Relaxed surfaces of Ti4Ga2AlGe5 (I-4m2)

Miller indices refer to the conventional cell with roughly a = 3.7 Å, c = 27.8 Å. A slab's termination, or an adsorbate's site, needn't be the most stable one. Unless it was free, the lattice is the bulk crystal's, which may come from another functional.

A (001) slab (1 Al, 2 Ga, 5 Ge and 4 Ti atoms), relaxed in r2SCAN with the first 4 atoms held:
12
Lattice="3.7023 0 0 0 3.7023 0 0 0 26.5736" pbc="T T F"
Ga 1.851 1.851 11.878
Ti 0 0 12.199
Ge 1.851 0 14.313
Al 0 1.851 14.313
Ge 0 0 7.151
Ge 1.851 1.851 7.57
Ti 0 1.851 9.508
Ge 1.851 0 10.098
Ti 1.851 1.851 16.472
Ga 0 0 16.662
Ge 1.851 0 18.674
Ti 0 1.851 18.704

A (116) slab (5 Al, 10 Ga, 25 Ge and 20 Ti atoms), relaxed in r2SCAN:
60
Lattice="5.2358 0 0 0 15.9888 0 0 0 24.277" pbc="T T F"
Ga 5.18 2.804 7.295
Ge 1.394 10.457 7.297
Ga 5.232 8.401 7.422
Ge 3.747 5.437 7.535
Ge 0.046 13.45 7.512
Ge 2.691 13.451 7.46
Al 1.182 5.34 7.562
Ti 2.588 8.029 7.619
Ge 1.35 0.544 7.661
Ti 4.01 15.955 7.746
Ti 2.616 2.917 7.758
Ti 3.985 10.942 7.835
Ti 0 6.65 9.64
Ge 3.971 9.061 9.659
Ga 2.562 1.311 9.817
Ge 1.294 4.109 9.84
Al 3.914 4.16 9.841
Ge 0.024 12.176 9.816
Ge 2.629 12.172 9.819
Ti 1.349 14.591 9.778
Ti 5.19 1.653 9.922
Ga 2.625 6.852 9.908
Ti 1.318 9.679 9.97
Ge 3.961 15.137 10.145
Ge 1.314 7.783 11.896
Ti 2.602 5.336 12.037
Ti 3.953 13.286 12.043
Ga 5.224 0.096 12.137
Al 1.225 2.851 12.138
Ge 3.846 2.851 12.138
Ga 5.224 5.605 12.14
Ge 0.054 10.845 12.138
Ge 2.675 10.845 12.138
Ti 2.602 0.365 12.24
Ti 3.953 8.405 12.234
Ge 1.314 13.908 12.381
Ge 3.961 6.553 14.132
Ti 1.318 12.011 14.307
Al 3.914 1.541 14.436
Ge 1.294 1.593 14.437
Ti 5.19 4.049 14.355
Ga 2.625 14.838 14.369
Ga 2.562 4.391 14.46
Ti 1.349 7.099 14.499
Ge 0.024 9.514 14.461
Ge 2.629 9.518 14.458
Ge 3.971 12.63 14.618
Ti 0 15.04 14.637
Ti 3.985 10.748 16.442
Ti 2.616 2.784 16.519
Ti 4.01 5.736 16.531
Ge 1.35 5.157 16.616
Ge 3.747 0.264 16.742
Al 1.182 0.362 16.715
Ti 2.588 13.661 16.658
Ge 0.046 8.24 16.765
Ge 2.691 8.239 16.817
Ga 5.232 13.29 16.855
Ga 5.18 2.897 16.982
Ge 1.394 11.233 16.98

A (118) slab (5 Al, 10 Ga, 25 Ge and 20 Ti atoms), relaxed in r2SCAN with the first 24 atoms held:
60
Lattice="5.2358 0 0 2.6179 17.4246 0 0 0 24.9743" pbc="T T F"
Ge 1.309 6.352 10.489
Al 3.927 6.352 10.489
Ti 5.236 8.829 10.713
Ga 2.618 9.085 10.906
Ge 3.927 11.265 10.907
Ti 6.545 11.85 11.347
Ge 2.618 14.278 11.535
Ge 5.236 14.278 11.535
Ti 6.545 16.706 11.723
Ga 5.236 2.046 12.164
Ge 3.927 17.291 12.162
Ti 2.618 2.302 12.356
Al 1.309 4.779 12.581
Ge 3.927 4.779 12.581
Ti 2.618 7.256 12.806
Ga 5.236 7.512 12.998
Ge 6.545 9.692 13
Ti 3.927 10.277 13.439
Ge 2.618 12.705 13.627
Ge 5.236 12.705 13.627
Ti 3.927 15.133 13.815
Ga 2.618 0.473 14.256
Ge 6.545 15.717 14.255
Ti 5.236 0.729 14.449
Ge 2.19 0.89 7.071
Ge 5.13 0.155 7.469
Ti 4.021 2.626 7.807
Ge 1.354 3.251 7.796
Ga 5.185 5.499 7.756
Ti 2.633 5.488 8.246
Al 1.198 7.933 8.409
Ge 3.767 8.023 8.427
Ga 5.191 10.816 8.512
Ti 2.557 10.53 8.781
Ge 6.57 12.898 8.761
Ge 2.541 15.695 9.107
Ti 3.937 13.352 9.342
Ge 5.164 15.87 9.469
Ti 1.39 0.955 9.745
Ge 3.992 1.373 10.058
Ga 2.621 3.594 10.076
Ti 5.249 3.882 10.215
Ge 1.29 3.2 14.673
Al 3.911 3.152 14.659
Ti 5.23 5.637 14.937
Ga 2.596 5.939 15.025
Ge 3.955 8.189 15.179
Ti 1.341 8.669 15.424
Ge 2.649 11.16 15.763
Ti 6.58 13.634 15.799
Ge 5.299 11.146 15.882
Ge 3.985 14.054 16.377
Ti 5.199 16.481 16.405
Ga 2.611 16.147 16.551
Al 1.198 1.647 16.743
Ge 3.775 1.575 16.783
Ti 2.612 4.093 16.899
Ti 4.106 6.6 17.228
Ge 1.46 6.538 17.308
Ga 5.204 4.065 17.39

A (105) slab (8 Al, 16 Ga, 40 Ge and 32 Ti atoms), relaxed in r2SCAN with the first 38 atoms held:
96
Lattice="7.4046 0 0 -1.8511 16.7221 0 0 0 27.0337" pbc="T T F"
Ge 1.851 10.574 11.398
Ge 5.553 10.574 11.398
Ge 1.851 13.919 11.398
Ge 5.553 13.919 11.398
Ti 1.851 4.487 11.798
Ti 5.553 4.487 11.798
Ti 1.851 7.84 11.803
Ti 5.553 7.84 11.803
Al 1.851 1.701 12.169
Al 5.553 1.701 12.169
Ga 0 15.371 12.363
Ga 3.702 15.371 12.363
Ti 0 12.285 12.535
Ti 3.702 12.285 12.535
Ge 0 6.206 12.94
Ge 3.702 6.206 12.94
Ge 0 9.55 12.94
Ge 3.702 9.55 12.94
Ga 0 3.729 13.517
Ga 3.702 3.729 13.517
Ge 0 0.676 13.711
Ge 3.702 0.676 13.711
Ti 1.851 14.613 14.082
Ti 5.553 14.613 14.082
Ge 1.851 8.525 14.482
Ge 5.553 8.525 14.482
Ge 1.851 11.869 14.481
Ge 5.553 11.869 14.481
Ti 1.851 2.438 14.881
Ti 5.553 2.438 14.881
Ti 1.851 5.79 14.887
Ti 5.553 5.79 14.887
Al 0 16.374 15.253
Al 3.702 16.374 15.253
Ga 0 13.321 15.446
Ga 3.702 13.321 15.446
Ti 0 10.235 15.618
Ti 3.702 10.235 15.618
Ga 0 8.404 7.436
Ge 3.7 4.809 7.537
Ge 0.001 4.808 7.579
Ti -0.009 2.058 8.034
Ti 3.711 2.066 8.03
Ge 1.872 12.537 8.226
Ge 5.533 12.532 8.221
Ge 1.842 16.039 8.174
Ge 5.562 16.028 8.185
Ti 1.829 6.589 8.599
Ti 5.575 6.591 8.599
Ti 1.758 9.841 8.872
Ti 5.647 9.841 8.873
Al 1.872 3.821 9.051
Al 5.533 3.827 9.051
Ga 5.552 0.628 9.212
Ga 1.853 0.651 9.221
Ti -0.002 14.385 9.533
Ti 3.704 14.363 9.518
Ge 3.702 8.198 9.598
Ge 3.703 11.609 9.721
Ge -0.001 11.678 9.728
Ge 0 8.152 9.927
Ga 0 5.671 10.342
Ga 3.702 5.77 10.356
Ge -0.001 2.742 10.61
Ge 3.704 2.744 10.622
Ti 1.852 16.644 10.971
Ti 5.552 16.647 10.972
Ge 0.004 7.489 15.991
Ge 3.698 7.485 15.988
Ge 0 4.182 16.052
Ge 3.702 4.17 16.06
Ga 0 1.684 16.563
Ga 3.702 1.659 16.551
Ge 1.851 15.365 16.781
Ge 5.554 15.349 17.041
Ti 1.852 12.544 17.08
Ti 5.552 12.577 17.103
Ge 1.851 6.395 17.647
Ge 5.553 6.396 17.638
Ge 5.554 9.856 17.718
Ge 1.85 9.893 17.809
Ti 1.835 3.701 17.937
Ti 5.569 3.703 17.94
Ti 1.839 0.431 18.017
Ti 5.565 0.431 18.017
Al 0.081 14.216 18.363
Al 3.621 14.217 18.363
Ti 0 8.143 18.483
Ti 3.702 8.142 18.48
Ga -0.027 11.313 18.488
Ga 3.728 11.31 18.488
Ge 0 1.992 19.009
Ge 3.702 2.037 18.997
Ge -0.007 5.61 19.249
Ge 3.71 5.619 19.255
Ga 1.851 15.732 19.465

A (114) slab (5 Al, 10 Ga, 25 Ge and 20 Ti atoms), relaxed in r2SCAN with the first 22 atoms held:
60
Lattice="5.2358 0 0 2.6179 14.8787 0 0 0 26.7071" pbc="T T F"
Ga 5.236 3.318 11.394
Ti 2.618 3.617 11.507
Ti 3.927 0.54 11.748
Ge 1.309 1.225 12.006
Ge 2.618 13.036 12.251
Ge 5.236 13.036 12.251
Ge 3.927 9.969 12.496
Ti 6.545 10.654 12.754
Ti 5.236 7.576 12.995
Ga 2.618 7.876 13.108
Ge 1.309 5.136 13.476
Al 3.927 5.136 13.476
Ga 2.618 2.396 13.844
Ti 5.236 2.696 13.957
Ti 3.927 14.498 14.199
Ge 3.927 0.304 14.456
Ge 2.618 12.115 14.701
Ge 5.236 12.115 14.701
Ge 6.545 9.047 14.947
Ti 3.927 9.732 15.204
Ti 2.618 6.655 15.446
Ga 5.236 6.955 15.558
Ge 2.84 14.248 7.03
Ge 2.643 0.144 7.534
Ge 3.906 11.855 7.539
Ga 2.468 9.871 7.913
Ti 6.455 12.425 8.016
Ti 5.092 9.581 8.266
Ge 6.329 7.049 8.529
Al 3.763 6.908 8.564
Ga 2.539 4.364 8.694
Ti 5.216 4.565 9.118
Ti 1.381 1.48 9.43
Ge 3.981 2.228 9.384
Ge 2.595 14.014 9.704
Ge 5.199 13.94 9.838
Ge 6.544 10.864 10.103
Ti 3.885 11.526 10.326
Ti 2.614 8.523 10.448
Ga 5.232 8.722 10.677
Ge 3.912 6.047 11.013
Al 1.303 6.072 10.993
Ge 3.927 4.226 15.936
Al 1.315 4.201 15.951
Ga 5.241 1.556 16.27
Ti 2.616 1.761 16.469
Ti 6.531 13.652 16.594
Ge 3.955 14.272 16.798
Ge 2.595 11.17 17.256
Ti 6.626 8.677 17.43
Ge 5.238 11.073 17.431
Ge 3.962 8.064 17.554
Ti 5.224 5.712 17.84
Ga 2.555 5.9 18.253
Ge 1.143 3.255 18.416
Al 3.808 3.323 18.371
Ti 5.204 0.688 18.674
Ti 3.953 12.871 18.884
Ga 2.629 0.428 18.965
Ge 6.58 13.198 19.379

A (118) slab (10 Al, 20 Ga, 50 Ge and 40 Ti atoms), relaxed in r2SCAN:
120
Lattice="5.2358 0 0 0 34.8491 0 0 0 25.1621" pbc="T T F"
Ge 2.195 0.942 7.043
Ge 5.158 0.164 7.467
Ti 4.046 2.651 7.796
Ge 1.376 3.294 7.784
Ga 5.21 5.543 7.768
Ge 4.052 20.544 7.82
Ga 2.569 23.023 7.798
Ti 1.465 20.479 7.9
Ti 2.663 5.523 8.271
Ti 5.207 22.977 8.291
Al 1.22 7.985 8.433
Ge 3.79 8.064 8.436
Ga -0.001 10.846 8.534
Al 3.803 25.442 8.468
Ge 1.145 25.477 8.456
Ga 2.593 28.247 8.543
Ge 1.381 12.94 8.744
Ti 2.597 10.544 8.815
Ge 3.976 30.336 8.787
Ti 5.198 27.974 8.868
Ge 5.198 33.122 9.11
Ge 2.685 15.871 9.161
Ti 3.986 13.33 9.332
Ge 0.05 15.849 9.32
Ti 1.349 30.758 9.375
Ge 2.579 33.269 9.484
Ti 1.42 0.957 9.73
Ti 3.948 18.355 9.656
Ge 1.319 18.807 9.884
Ge 4.024 1.392 10.041
Ga 2.633 3.61 10.073
Ga 5.186 21.084 10.11
Ti 0.022 3.907 10.208
Ti 2.582 21.396 10.208
Ge 1.343 6.377 10.489
Al 3.967 6.418 10.515
Ge 3.874 23.841 10.523
Al 1.266 23.884 10.559
Ti 0.014 8.897 10.726
Ti 2.605 26.325 10.783
Ga 2.635 9.068 10.94
Ge 3.999 11.258 10.94
Ga 5.221 26.513 10.996
Ge 1.364 28.682 10.988
Ti 1.33 11.821 11.283
Ti 3.939 29.25 11.346
Ge 2.631 14.342 11.403
Ge 0.026 14.306 11.471
Ge 0.032 31.699 11.558
Ge 2.652 31.699 11.562
Ti 1.337 16.728 11.695
Ti 3.992 34.13 11.682
Ge 3.936 17.224 12.038
Ga 2.593 19.42 12.057
Ge 1.345 34.669 12.114
Ga 0.038 2.049 12.161
Ti 2.648 2.287 12.328
Ti 5.218 19.688 12.269
Al 1.285 4.779 12.581
Ge 3.902 4.779 12.581
Ge 1.24 22.204 12.581
Al 3.862 22.204 12.581
Ti 2.648 7.271 12.834
Ti 5.218 24.719 12.893
Ga 0.038 7.509 13.001
Ge 1.345 9.739 13.048
Ga 2.593 24.987 13.105
Ge 3.936 27.183 13.124
Ti 3.992 10.277 13.48
Ti 1.337 27.679 13.467
Ge 0.032 12.708 13.604
Ge 2.652 12.708 13.6
Ge 0.026 30.102 13.691
Ti 3.939 15.157 13.817
Ge 2.631 30.066 13.759
Ti 1.33 32.586 13.879
Ga 2.635 0.49 14.223
Ge 1.364 15.725 14.174
Ga 5.221 17.894 14.166
Ge 3.999 33.149 14.222
Ti 0.014 0.661 14.436
Ti 2.605 18.082 14.379
Al 3.967 3.14 14.647
Al 1.266 20.523 14.603
Ge 3.874 20.566 14.639
Ge 1.343 3.182 14.673
Ti 0.022 5.651 14.955
Ti 2.582 23.012 14.954
Ga 2.633 5.949 15.089
Ge 4.024 8.166 15.121
Ga 5.186 23.324 15.052
Ge 1.319 25.6 15.278
Ti 1.42 8.601 15.432
Ti 3.948 26.052 15.506
Ge 2.579 11.139 15.678
Ti 1.349 13.65 15.787
Ge 0.05 28.558 15.842
Ti 3.986 31.078 15.83
Ge 2.685 28.537 16.001
Ge 5.198 11.285 16.052
Ti 5.198 16.433 16.294
Ti 2.597 33.863 16.347
Ge 3.976 14.072 16.375
Ge 1.381 31.467 16.419
Ga 2.593 16.16 16.619
Ga -0.001 33.562 16.629
Ge 3.79 1.495 16.726
Al 1.22 1.573 16.729
Ge 1.145 18.931 16.706
Al 3.803 18.965 16.695
Ti 2.663 4.035 16.891
Ti 5.207 21.43 16.871
Ti 1.465 23.928 17.262
Ge 4.052 23.863 17.342
Ga 5.21 4.016 17.394
Ge 1.376 6.264 17.378
Ti 4.046 6.907 17.366
Ga 2.569 21.385 17.364
Ge 5.158 9.394 17.695
Ge 2.195 8.616 18.119

A (114) slab (10 Al, 20 Ga, 50 Ge and 40 Ti atoms), relaxed in r2SCAN:
120
Lattice="5.2358 0 0 0 29.7573 0 0 0 26.9523" pbc="T T F"
Ge 0.213 29.139 7.075
Ge 3.987 11.91 7.546
Ge 2.679 0.037 7.623
Ge 1.288 26.748 7.607
Ga 5.092 24.724 7.939
Ga 2.658 9.776 7.953
Ti 1.37 12.231 8.031
Ti 3.848 27.275 8.079
Ti 5.233 9.562 8.281
Ti 2.479 24.489 8.334
Ge 1.169 7.049 8.545
Al 3.849 6.987 8.571
Al 1.136 21.843 8.588
Ge 3.702 21.95 8.561
Ga 2.598 4.436 8.67
Ga 5.148 19.298 8.676
Ti 0.033 4.567 9.126
Ti 2.582 19.472 9.119
Ge 4.006 2.214 9.329
Ge 1.323 17.103 9.335
Ti 1.413 1.442 9.439
Ge 2.634 14.086 9.431
Ti 3.989 16.477 9.502
Ge 5.231 13.991 9.583
Ge 0.016 28.866 9.753
Ge 2.617 28.775 9.95
Ge 1.377 10.849 10.135
Ge 3.947 25.738 10.168
Ti 3.945 11.46 10.316
Ti 1.287 26.385 10.4
Ti 2.651 8.507 10.52
Ti 5.231 23.414 10.508
Ga 0.038 8.701 10.704
Ga 2.608 23.625 10.746
Ge 3.946 6.04 11.002
Al 1.333 6.077 11.013
Ge 1.274 20.939 11.021
Al 3.895 20.979 11.017
Ga 0.013 3.247 11.361
Ti 2.638 3.626 11.423
Ga 2.548 18.149 11.364
Ti 5.18 18.519 11.423
Ti 1.343 15.435 11.691
Ti 3.981 0.553 11.759
Ge 1.373 1.205 12.025
Ge 3.953 16.081 12.002
Ge 0.053 13.06 12.106
Ge 2.663 13.081 12.067
Ge 0.038 27.892 12.325
Ge 2.664 27.872 12.392
Ge 3.967 9.953 12.523
Ge 1.309 24.842 12.595
Ti 1.349 10.631 12.757
Ti 3.94 25.518 12.827
Ti 0.029 7.57 13.038
Ga 2.654 7.836 13.116
Ti 2.594 22.445 13.051
Ga 5.22 22.719 13.122
Ge 1.29 5.136 13.476
Al 3.908 5.136 13.476
Al 1.211 20.015 13.476
Ge 3.831 20.015 13.476
Ga 2.654 2.436 13.837
Ga 5.22 17.31 13.83
Ti 0.029 2.702 13.914
Ti 2.594 17.585 13.901
Ti 3.94 14.511 14.125
Ti 1.349 29.399 14.195
Ge 3.967 0.32 14.429
Ge 1.309 15.188 14.357
Ge 0.038 12.137 14.627
Ge 2.664 12.158 14.56
Ge 0.053 26.97 14.846
Ge 1.373 9.068 14.927
Ge 2.663 26.949 14.885
Ge 3.953 23.949 14.951
Ti 3.981 9.719 15.194
Ti 1.343 24.595 15.261
Ti 2.638 6.646 15.529
Ti 5.18 21.511 15.53
Ga 0.013 7.026 15.592
Ga 2.548 21.88 15.588
Al 1.333 4.196 15.94
Ge 1.274 19.091 15.931
Al 3.895 19.05 15.935
Ge 3.946 4.232 15.95
Ga 0.038 1.571 16.248
Ga 2.608 16.405 16.206
Ti 2.651 1.766 16.433
Ti 5.231 16.616 16.444
Ti 1.287 13.645 16.552
Ti 3.945 28.569 16.637
Ge 3.947 14.291 16.785
Ge 1.377 29.181 16.817
Ge 2.617 11.255 17.003
Ge 0.016 11.164 17.199
Ti 3.989 23.553 17.45
Ge 5.231 26.039 17.37
Ti 1.413 8.83 17.513
Ge 2.634 25.943 17.521
Ge 4.006 8.059 17.623
Ge 1.323 22.926 17.618
Ti 0.033 5.706 17.826
Ti 2.582 20.557 17.833
Ga 2.598 5.837 18.282
Ga 5.148 20.732 18.277
Ge 1.169 3.224 18.407
Al 3.849 3.285 18.382
Ge 3.702 18.08 18.391
Al 1.136 18.187 18.364
Ti 2.479 15.541 18.619
Ti 5.233 0.71 18.672
Ti 3.848 12.755 18.874
Ti 1.37 27.799 18.921
Ga 2.658 0.497 18.999
Ga 5.092 15.305 19.013
Ge 2.679 10.236 19.329
Ge 1.288 13.282 19.345
Ge 3.987 28.12 19.406
Ge 0.213 10.89 19.877
